Relaxed surfaces of Ta2O5 (C2/c)

Miller indices refer to the conventional cell with roughly a = 12.8 Å, b = 4.9 Å, c = 5.5 Å, beta = 104.3°. A slab's termination, or an adsorbate's site, needn't be the most stable one. Unless it was free, the lattice is the bulk crystal's, which may come from another functional.

A (100) slab (30 O and 12 Ta atoms), relaxed in r2SCAN with the first 18 atoms held:
42
Lattice="4.8669 0 0 0 5.5341 0 0 0 32.4513" pbc="T T F"
O 2.777 1.314 12.552
O 2.09 4.081 12.552
O 0.344 2.392 13.674
O 4.523 5.16 13.674
Ta 3.668 1.432 14.48
Ta 1.199 4.199 14.48
O 2.167 0.18 14.853
O 2.7 2.947 14.853
O 4.365 1.088 16.226
O 0.502 3.855 16.226
O 2.167 1.995 17.598
O 2.7 4.762 17.598
Ta 3.668 0.743 17.972
Ta 1.199 3.51 17.972
O 4.523 2.55 18.777
O 0.344 5.317 18.777
O 2.777 0.861 19.899
O 2.09 3.628 19.899
O 2.324 1.187 7.409
O 2.543 3.954 7.409
O 4.767 1.383 8.222
Ta 1.345 2.671 8.201
O 0.1 4.15 8.222
Ta 3.522 5.439 8.201
O 1.917 2.6 10.001
O 2.95 5.368 10.001
O 0.266 0.762 11.37
O 4.601 3.529 11.37
Ta 1.231 2.281 11.749
Ta 3.636 5.048 11.749
Ta 3.636 2.662 20.703
Ta 1.231 5.429 20.703
O 0.266 1.414 21.081
O 4.601 4.181 21.081
O 2.95 2.342 22.45
O 1.917 5.109 22.45
O 4.767 0.792 24.229
O 0.1 3.559 24.229
Ta 3.522 2.271 24.251
Ta 1.345 5.038 24.251
O 2.324 0.988 25.042
O 2.543 3.755 25.042

A (111) slab (60 O and 24 Ta atoms), relaxed in r2SCAN with the first 28 atoms held:
84
Lattice="6.8564 0 0 -0.4912 7.3534 0 0 0 34.2078" pbc="T T F"
O 5.736 6.88 14.1
O 3.178 6.26 14.244
O 4.586 1.839 14.65
Ta 6.626 1.297 14.911
Ta 6.367 4.997 14.936
O 1.678 1.223 14.953
O -0.145 3.239 15.34
O 2.749 3.796 15.543
Ta 3.093 2.038 15.946
O 0.926 5.811 15.929
Ta 2.835 5.737 15.971
O 4.874 5.195 16.233
O 6.282 0.775 16.638
O 3.724 0.154 16.782
O 4.5 2.632 17.426
O 1.942 2.012 17.57
O 2.859 4.945 17.975
Ta 4.898 4.403 18.237
Ta 5.131 0.749 18.261
O -0.049 4.329 18.278
O 4.984 6.344 18.665
O 1.022 6.902 18.868
Ta 1.599 1.49 19.296
O 6.546 1.564 19.255
Ta 1.366 5.143 19.272
O 3.638 0.948 19.558
O 4.555 3.88 19.963
O 1.997 3.26 20.107
O 2.645 0.778 7.392
O 6.653 0.021 7.545
O 2.655 4.697 7.82
O 0.684 2.891 8.014
Ta 2.565 2.58 8.181
O 4.552 2.647 8.171
Ta 2.412 6.478 8.338
O 5.807 4.984 8.871
Ta 6.023 3.187 9.192
Ta 5.872 6.92 9.19
O 3.901 6.934 9.283
O 1.042 6.403 9.591
O 2.456 2.102 9.902
O 6.726 1.343 10.09
O 0.632 3.832 10.766
O 4.935 3.14 10.887
O 5.856 6.073 11.38
Ta 1.193 1.935 11.582
Ta 0.968 5.547 11.642
O 2.908 5.499 11.602
O 1.609 0.184 11.939
O 4.499 0.699 12.21
Ta 4.554 2.632 12.611
O 2.658 2.722 12.55
Ta 4.331 6.278 12.604
O 6.63 2.102 12.897
O 4.975 4.397 13.445
O 0.718 5.012 13.358
O 2.757 5.743 20.763
O 0.158 5.129 20.85
O 1.594 0.685 21.311
Ta 3.67 0.155 21.597
Ta 3.402 3.862 21.604
O 5.566 0.065 21.658
O 3.726 2.088 21.998
O 6.615 2.603 22.269
Ta 0.175 0.852 22.626
Ta -0.092 4.593 22.566
O 4.824 4.642 22.605
O 1.877 4.067 22.828
O 2.797 7 23.32
O 0.244 6.308 23.442
O 1.498 1.444 24.118
O 5.768 0.684 24.306
O -0.166 3.737 24.617
O 3.832 3.206 24.925
Ta 1.861 3.22 25.018
Ta 1.71 6.954 25.015
O 1.925 5.156 25.337
Ta 5.321 3.662 25.87
O 3.672 0.14 26.037
Ta 5.659 0.206 26.027
O 0.193 7.249 26.194
O 5.078 5.443 26.388
O 1.571 2.765 26.663
O 5.579 2.009 26.816
